Relaxed structures from a DFT study of WCl5 adsorbed on bare amorphous InGaZnO4

They can include metastable forms and reference structures, such as a clean host or a free molecule. Learned potentials proposed many of the starting structures, and made any amorphous part.

A slab (Cl5Ga12H6In12O51WZn12, net moment 1 μB), relaxed in r2SCAN+rVV10 with the first 49 atoms held:
99
Lattice="10.829 0 0 0.3179 10.7511 0 0 0 32" pbc="T T F"
H 6.159 1.301 5.038
H 9.985 6.903 5
O 6.706 1.677 5.732
H 1.831 8.44 5.737
O 10.09 6.826 5.95
H 6.772 5.285 6.134
O 8.868 9.608 6.05
O 2.513 8.651 6.381
H 3.297 10.146 6.561
Zn 3.717 7.121 6.902
Zn 6.086 3.032 7.03
O 6.423 4.947 6.963
O 2.601 5.678 7.016
In 7.698 0.346 7.124
Zn 0.766 6.134 7.088
Ga 9.493 8.29 7.071
O 3.888 10.652 7.162
O 5.386 7.717 7.442
O 4.489 2.702 8.114
O 0.259 7.92 8.051
O 1.716 3.176 8.243
Zn 1.709 9.127 8.236
Ga 4.83 9.322 8.173
O 7.258 2.042 8.269
In 2.622 1.39 8.402
H 9.552 5.044 8.396
O 10.501 5.272 8.447
O 8.415 7.617 8.45
O 6.345 10.305 8.376
In 3.377 4.463 8.578
In 6.727 6.307 8.645
O 9.246 10.389 8.787
O 0.994 0.127 8.881
O 3.435 8.629 9.243
In 5.629 1.426 9.6
O 8.09 4.944 9.619
O 4.987 5.459 9.582
Ga 10.218 0.599 9.681
O 9.913 2.411 9.734
Zn 8.079 2.971 9.749
In 10.23 7.105 9.838
In 7.68 9.351 9.783
In 0.573 3.853 9.89
O 3.678 0.929 10.12
O 2.184 5.177 10.183
Zn 4.381 7.154 10.381
O 6.287 7.765 10.385
O 6.467 2.804 10.964
Zn 2.419 8.977 10.968
O 0.564 8.491 10.902
O 6.588 0.09 10.966
O 10.422 5.551 11.2
Zn 5.718 4.574 11.294
O 1.517 2.467 11.4
Ga 8.696 4.997 11.431
O 8.752 8.32 11.387
O 9.988 0.337 11.518
Ga 2.936 1.269 11.807
O 3.196 7.3 11.905
Ga 10.23 9.323 12.066
In 2.393 5.351 12.226
O 7.177 5.706 12.183
Ga 7.077 7.551 12.161
O 9.031 3.409 12.302
O 2.852 10.261 12.284
In 6.46 1.256 12.605
In 10.695 2.043 12.649
O 4.302 4.591 12.615
O 4.386 1.698 12.876
O 5.698 8.55 13.053
Zn 3.815 8.504 13.332
O 1.248 4.572 13.759
O 10.714 9.583 13.819
O 6.569 2.933 13.919
Ga 4.73 3.289 13.852
O 1.448 1.501 13.992
O 7.954 7.79 13.991
Zn 1.887 10.413 14.023
Ga 8.322 3.327 14.051
O 7.578 10.711 14.056
O 9.441 1.906 14.381
Ga 6.762 9.156 14.421
Zn 9.075 0.078 14.749
O 2.539 8.77 14.723
O 8.933 4.866 14.848
Zn 0.81 8.152 14.91
Ga 10.846 4.953 15.127
Ga 8.706 6.676 15.169
In 2.033 3.01 15.273
O 10.546 6.762 15.354
O 3.972 3.325 15.453
O 0.576 3.822 16.375
Cl 5.751 9.03 16.366
Cl 9.65 9.635 16.707
O 8.008 7.111 16.833
W 7.752 8.366 18.08
Cl 7.337 10.492 18.796
Cl 6.121 7.373 19.277
Cl 9.393 7.849 19.527

A slab (Cl5Ga12H6In12O51WZn12, net moment 1 μB), relaxed in r2SCAN+rVV10 with the first 49 atoms held:
99
Lattice="10.829 0 0 0.3179 10.7511 0 0 0 32" pbc="T T F"
H 6.159 1.301 5.038
H 9.985 6.903 5
O 6.706 1.677 5.732
H 1.831 8.44 5.737
O 10.09 6.826 5.95
H 6.772 5.285 6.134
O 8.868 9.608 6.05
O 2.513 8.651 6.381
H 3.297 10.146 6.561
Zn 3.717 7.121 6.902
Zn 6.086 3.032 7.03
O 6.423 4.947 6.963
O 2.601 5.678 7.016
In 7.698 0.346 7.124
Zn 0.766 6.134 7.088
Ga 9.493 8.29 7.071
O 3.888 10.652 7.162
O 5.386 7.717 7.442
O 4.489 2.702 8.114
O 0.259 7.92 8.051
O 1.716 3.176 8.243
Zn 1.709 9.127 8.236
Ga 4.83 9.322 8.173
O 7.258 2.042 8.269
In 2.622 1.39 8.402
H 9.552 5.044 8.396
O 10.501 5.272 8.447
O 8.415 7.617 8.45
O 6.345 10.305 8.376
In 3.377 4.463 8.578
In 6.727 6.307 8.645
O 9.246 10.389 8.787
O 0.994 0.127 8.881
O 3.435 8.629 9.243
In 5.629 1.426 9.6
O 8.09 4.944 9.619
O 4.987 5.459 9.582
Ga 10.218 0.599 9.681
O 9.913 2.411 9.734
Zn 8.079 2.971 9.749
In 10.23 7.105 9.838
In 7.68 9.351 9.783
In 0.573 3.853 9.89
O 3.678 0.929 10.12
O 2.184 5.177 10.183
Zn 4.381 7.154 10.381
O 6.287 7.765 10.385
O 6.467 2.804 10.964
Zn 2.419 8.977 10.968
O 0.566 8.477 10.925
O 6.571 0.084 10.958
O 10.422 5.545 11.2
Zn 5.718 4.576 11.293
O 1.526 2.472 11.402
Ga 8.699 4.986 11.433
O 8.753 8.319 11.38
O 10.001 0.325 11.52
Ga 2.943 1.268 11.814
O 3.211 7.306 11.905
Ga 10.224 9.315 12.084
In 2.407 5.358 12.225
O 7.179 5.697 12.182
Ga 7.088 7.539 12.162
O 9.018 3.371 12.265
O 2.871 10.254 12.289
In 6.467 1.28 12.58
In 10.704 2.033 12.639
O 4.31 4.592 12.62
O 4.396 1.705 12.875
O 5.724 8.512 13.122
Zn 3.831 8.506 13.333
O 1.279 4.632 13.789
O 10.718 9.577 13.843
O 6.581 2.937 13.927
Ga 4.739 3.292 13.861
O 7.651 10.724 13.947
O 1.469 1.495 13.98
Ga 8.338 3.319 14.029
O 8.041 7.788 13.967
Zn 1.884 10.4 14.022
O 9.485 1.93 14.389
Ga 6.872 9.173 14.386
O 8.991 4.873 14.739
O 2.521 8.739 14.705
Zn 9.098 0.112 14.754
Zn 0.802 8.096 14.878
Ga 10.858 4.982 15.146
Ga 8.663 6.64 15.196
In 2.031 3.016 15.266
O 3.974 3.312 15.457
O 10.501 6.783 15.465
O 6.389 9.216 16.159
O 0.583 3.829 16.377
Cl 9.321 9.713 16.729
Cl 7.422 6.567 17.02
W 7.005 9.105 17.837
Cl 6.444 0.497 18.476
Cl 5.122 8.369 18.84
Cl 8.428 8.433 19.488
